Relaxed structures: Li2O

Biaxial strain was applied to Li2O in the (001) plane. Positive strain is tensile. The atoms and the rest of the lattice relaxed, so that the only stress is the imposed one.

Li2O (Pnma), relaxed in vdW-DF3-opt1 (Quantum ESPRESSO):
{"group": "Pnma", "cell": {"a": 5.065, "b": 3.093, "c": 5.825}, "sites": [["Li", "4c", 0.0123, 0.25, 0.8403], ["Li", "4c", 0.1414, 0.25, 0.4205], ["O", "4c", 0.2457, 0.75, 0.6004]]}

Li2O (Pnma), relaxed in vdW-DF2 (SIESTA):
{"group": "Pnma", "cell": {"a": 5.209, "b": 3.19, "c": 6.02}, "sites": [["Li", "4c", 0.0068, 0.25, 0.8451], ["Li", "4c", 0.1393, 0.25, 0.4181], ["O", "4c", 0.2474, 0.75, 0.5979]]}

Li2O (Pnma), -2.4% biaxial strain in the (001) plane, relaxed in r2SCAN (our DFT code):
{"group": "Pnma", "cell": {"a": 4.933, "b": 3.016, "c": 5.879}, "sites": [["Li", "4c", 0.0112, 0.25, 0.8399], ["Li", "4c", 0.1419, 0.25, 0.4215], ["O", "4c", 0.2471, 0.75, 0.603]]}

Li2O (Pnma), -2.4% biaxial strain in the (001) plane, relaxed in PBEsol (our DFT code):
{"group": "Pnma", "cell": {"a": 4.94, "b": 3.018, "c": 5.893}, "sites": [["Li", "4c", 0.012, 0.25, 0.8398], ["Li", "4c", 0.1422, 0.25, 0.4218], ["O", "4c", 0.2472, 0.75, 0.6036]]}

Li2O (Pnma), -2.4% biaxial strain in the (001) plane, relaxed in vdW-DF3-opt1 (Quantum ESPRESSO):
{"group": "Pnma", "cell": {"a": 4.943, "b": 3.018, "c": 5.892}, "sites": [["Li", "4c", 0.0123, 0.25, 0.8393], ["Li", "4c", 0.1423, 0.25, 0.4219], ["O", "4c", 0.2471, 0.75, 0.6039]]}

Li2O (Pnma), -2.4% biaxial strain in the (001) plane, relaxed in r2SCAN+D3(BJ)-ATM (our DFT code):
{"group": "Pnma", "cell": {"a": 4.905, "b": 2.993, "c": 5.837}, "sites": [["Li", "4c", 0.0132, 0.25, 0.8382], ["Li", "4c", 0.1428, 0.25, 0.4221], ["O", "4c", 0.2466, 0.75, 0.6042]]}

Li2O (Pnma), -2.4% biaxial strain in the (001) plane, relaxed in vdW-DF2 (SIESTA):
{"group": "Pnma", "cell": {"a": 5.084, "b": 3.113, "c": 6.083}, "sites": [["Li", "4c", 0.0076, 0.25, 0.8436], ["Li", "4c", 0.1401, 0.25, 0.4198], ["O", "4c", 0.2481, 0.75, 0.6017]]}

Li2O (Pnma), -1.2% biaxial strain in the (001) plane, relaxed in r2SCAN (our DFT code):
{"group": "Pnma", "cell": {"a": 4.994, "b": 3.053, "c": 5.846}, "sites": [["Li", "4c", 0.0109, 0.25, 0.8406], ["Li", "4c", 0.1413, 0.25, 0.4207], ["O", "4c", 0.2466, 0.75, 0.6013]]}

Li2O (Pnma), -1.2% biaxial strain in the (001) plane, relaxed in PBEsol (our DFT code):
{"group": "Pnma", "cell": {"a": 5.001, "b": 3.055, "c": 5.86}, "sites": [["Li", "4c", 0.0118, 0.25, 0.8404], ["Li", "4c", 0.1417, 0.25, 0.4211], ["O", "4c", 0.2466, 0.75, 0.6019]]}

Li2O (Pnma), -1.2% biaxial strain in the (001) plane, relaxed in vdW-DF3-opt1 (Quantum ESPRESSO):
{"group": "Pnma", "cell": {"a": 5.004, "b": 3.055, "c": 5.859}, "sites": [["Li", "4c", 0.0121, 0.25, 0.8399], ["Li", "4c", 0.1418, 0.25, 0.4212], ["O", "4c", 0.2465, 0.75, 0.6021]]}

Li2O (Pnma), -1.2% biaxial strain in the (001) plane, relaxed in r2SCAN+D3(BJ)-ATM (our DFT code):
{"group": "Pnma", "cell": {"a": 4.966, "b": 3.03, "c": 5.803}, "sites": [["Li", "4c", 0.0129, 0.25, 0.8388], ["Li", "4c", 0.1422, 0.25, 0.4215], ["O", "4c", 0.246, 0.75, 0.6025]]}

Li2O (Pnma), -1.2% biaxial strain in the (001) plane, relaxed in vdW-DF2 (SIESTA):
{"group": "Pnma", "cell": {"a": 5.146, "b": 3.152, "c": 6.049}, "sites": [["Li", "4c", 0.0074, 0.25, 0.8445], ["Li", "4c", 0.1394, 0.25, 0.4189], ["O", "4c", 0.2476, 0.75, 0.5998]]}

Li2O (Pnma), +1.2% biaxial strain in the (001) plane, relaxed in r2SCAN (our DFT code):
{"group": "Pnma", "cell": {"a": 5.115, "b": 3.127, "c": 5.779}, "sites": [["Li", "4c", 0.0115, 0.25, 0.8411], ["Li", "4c", 0.1409, 0.25, 0.4194], ["O", "4c", 0.2451, 0.75, 0.5978]]}

Li2O (Pnma), +1.2% biaxial strain in the (001) plane, relaxed in PBEsol (our DFT code):
{"group": "Pnma", "cell": {"a": 5.122, "b": 3.129, "c": 5.79}, "sites": [["Li", "4c", 0.0129, 0.25, 0.8408], ["Li", "4c", 0.1413, 0.25, 0.4198], ["O", "4c", 0.2449, 0.75, 0.5985]]}

Li2O (Pnma), +1.2% biaxial strain in the (001) plane, relaxed in vdW-DF3-opt1 (Quantum ESPRESSO):
{"group": "Pnma", "cell": {"a": 5.126, "b": 3.13, "c": 5.789}, "sites": [["Li", "4c", 0.0131, 0.25, 0.8404], ["Li", "4c", 0.1413, 0.25, 0.4199], ["O", "4c", 0.2448, 0.75, 0.5987]]}

Li2O (Pnma), +1.2% biaxial strain in the (001) plane, relaxed in r2SCAN+D3(BJ)-ATM (our DFT code):
{"group": "Pnma", "cell": {"a": 5.086, "b": 3.103, "c": 5.735}, "sites": [["Li", "4c", 0.0136, 0.25, 0.8392], ["Li", "4c", 0.1417, 0.25, 0.4202], ["O", "4c", 0.2443, 0.75, 0.5991]]}

Li2O (Pnma), +1.2% biaxial strain in the (001) plane, relaxed in vdW-DF2 (SIESTA):
{"group": "Pnma", "cell": {"a": 5.271, "b": 3.228, "c": 5.981}, "sites": [["Li", "4c", 0.0084, 0.25, 0.8449], ["Li", "4c", 0.1393, 0.25, 0.4175], ["O", "4c", 0.2464, 0.75, 0.5966]]}

Li2O (Pnma), +2.4% biaxial strain in the (001) plane, relaxed in r2SCAN (our DFT code):
{"group": "Pnma", "cell": {"a": 5.176, "b": 3.164, "c": 5.741}, "sites": [["Li", "4c", 0.0131, 0.25, 0.8408], ["Li", "4c", 0.141, 0.25, 0.4188], ["O", "4c", 0.2439, 0.75, 0.5962]]}

Li2O (Pnma), +2.4% biaxial strain in the (001) plane, relaxed in PBEsol (our DFT code):
{"group": "Pnma", "cell": {"a": 5.183, "b": 3.166, "c": 5.752}, "sites": [["Li", "4c", 0.0147, 0.25, 0.8404], ["Li", "4c", 0.1415, 0.25, 0.4192], ["O", "4c", 0.2437, 0.75, 0.597]]}

Li2O (Pnma), +2.4% biaxial strain in the (001) plane, relaxed in vdW-DF3-opt1 (Quantum ESPRESSO):
{"group": "Pnma", "cell": {"a": 5.187, "b": 3.167, "c": 5.752}, "sites": [["Li", "4c", 0.0148, 0.25, 0.84], ["Li", "4c", 0.1414, 0.25, 0.4193], ["O", "4c", 0.2435, 0.75, 0.5972]]}

Li2O (Pnma), +2.4% biaxial strain in the (001) plane, relaxed in r2SCAN+D3(BJ)-ATM (our DFT code):
{"group": "Pnma", "cell": {"a": 5.146, "b": 3.14, "c": 5.698}, "sites": [["Li", "4c", 0.0151, 0.25, 0.8389], ["Li", "4c", 0.1417, 0.25, 0.4195], ["O", "4c", 0.2431, 0.75, 0.5975]]}

Li2O (Pnma), +2.4% biaxial strain in the (001) plane, relaxed in vdW-DF2 (SIESTA):
{"group": "Pnma", "cell": {"a": 5.334, "b": 3.267, "c": 5.945}, "sites": [["Li", "4c", 0.0091, 0.25, 0.845], ["Li", "4c", 0.1394, 0.25, 0.4168], ["O", "4c", 0.2457, 0.75, 0.5949]]}

Li2O (Pnma), +2.4% biaxial strain in the (001) plane, other dimensions held, relaxed in r2SCAN (our DFT code):
{"group": "Pnma", "cell": {"a": 5.176, "b": 3.164, "c": 5.813}, "sites": [["Li", "4c", 0.0095, 0.25, 0.8433], ["Li", "4c", 0.14, 0.25, 0.4184], ["O", "4c", 0.2456, 0.75, 0.5957]]}

Li2O (Pnma), +2.4% biaxial strain in the (001) plane, other dimensions held, relaxed in PBEsol (our DFT code):
{"group": "Pnma", "cell": {"a": 5.183, "b": 3.166, "c": 5.826}, "sites": [["Li", "4c", 0.0113, 0.25, 0.8428], ["Li", "4c", 0.1405, 0.25, 0.4188], ["O", "4c", 0.2454, 0.75, 0.5966]]}

Li2O (Pnma), +2.4% biaxial strain in the (001) plane, other dimensions held, relaxed in vdW-DF3-opt1 (Quantum ESPRESSO):
{"group": "Pnma", "cell": {"a": 5.187, "b": 3.167, "c": 5.825}, "sites": [["Li", "4c", 0.0114, 0.25, 0.8424], ["Li", "4c", 0.1405, 0.25, 0.4189], ["O", "4c", 0.2452, 0.75, 0.5968]]}

Li2O (Pnma), +2.4% biaxial strain in the (001) plane, other dimensions held, relaxed in r2SCAN+D3(BJ)-ATM (our DFT code):
{"group": "Pnma", "cell": {"a": 5.146, "b": 3.14, "c": 5.769}, "sites": [["Li", "4c", 0.0121, 0.25, 0.8412], ["Li", "4c", 0.1409, 0.25, 0.4193], ["O", "4c", 0.2447, 0.75, 0.5973]]}

Li2O (Pnma), +2.4% biaxial strain in the (001) plane, other dimensions held, relaxed in vdW-DF2 (SIESTA):
{"group": "Pnma", "cell": {"a": 5.334, "b": 3.267, "c": 6.02}, "sites": [["Li", "4c", 0.0048, 0.25, 0.8478], ["Li", "4c", 0.138, 0.25, 0.416], ["O", "4c", 0.2473, 0.75, 0.5938]]}
